Relaxed structures: Fm-3m Pt(110) on Pm-3m CoAl(110)

2 cells of Pt(110) on 2 of CoAl(110), with [1-12] along [1-11]; the film is strained by +1.2% and +1.2% in the plane and −1.2% along its normal. The learned potential PET-MAD placed the film on the substrate, for up to three pairs of terminations. DFT then relaxed up to 6 Å on each side of the interface, with the rest of the substrate held and the rest of the film rigid, and the same atoms of each slab alone.

The interface (Al12Co12Pt18), relaxed in r2SCAN+rVV10:
42
Lattice="2.8165 3.9832 0 -2.8165 3.9832 0 0 0 35.84" pbc="T T F"
Al -1.408 3.988 6.552
Al 1.409 3.988 6.552
Co 0.001 1.994 6.71
Co 0.001 5.977 6.71
Al -1.408 1.991 8.601
Al 1.408 1.991 8.601
Co -2.816 3.982 8.648
Co 0 3.982 8.648
Co 0 1.992 10.605
Al -1.409 3.983 10.595
Al 1.408 3.983 10.595
Co 0 5.975 10.605
Co 0 0 12.6
Al -1.408 1.992 12.579
Al 1.408 1.992 12.579
Co 0 3.983 12.6
Co 0 1.992 14.547
Co 0 5.975 14.547
Al -1.409 3.984 14.62
Al 1.408 3.984 14.62
Al -1.408 1.992 16.503
Al 1.408 1.992 16.503
Co 0 0.001 16.59
Co 0 3.984 16.59
Pt 0 1.997 18.486
Pt 0 5.98 18.486
Pt -1.408 3.989 19.809
Pt 1.408 3.989 19.809
Pt 0.001 1.996 21.221
Pt 0.001 5.979 21.221
Pt -1.407 3.987 22.55
Pt 1.409 3.987 22.55
Pt 0.001 1.995 23.953
Pt 0.001 5.978 23.953
Pt -1.405 3.988 25.298
Pt 1.411 3.988 25.298
Pt 0.005 1.998 26.654
Pt 0.005 5.981 26.654
Pt -1.4 3.988 28.159
Pt 1.417 3.988 28.159
Pt 0.012 1.997 29.293
Pt 0.012 5.981 29.293

The strained slab of Fm-3m Pt(110) alone (Pt18), relaxed in r2SCAN+rVV10:
18
Lattice="2.8165 3.9832 0 -2.8165 3.9832 0 0 0 24" pbc="T T F"
Pt 0.016 1.997 6.693
Pt 0.015 5.98 6.693
Pt -1.395 3.988 7.782
Pt 1.422 3.988 7.782
Pt 0.003 1.992 9.334
Pt 0.003 5.975 9.334
Pt -1.406 3.983 10.605
Pt 1.41 3.983 10.605
Pt 0.001 1.991 12.007
Pt 0.001 5.974 12.007
Pt -1.404 3.984 13.352
Pt 1.412 3.984 13.352
Pt 0.006 1.994 14.708
Pt 0.006 5.977 14.708
Pt -1.399 3.985 16.214
Pt 1.418 3.985 16.214
Pt 0.013 1.994 17.347
Pt 0.013 5.977 17.347
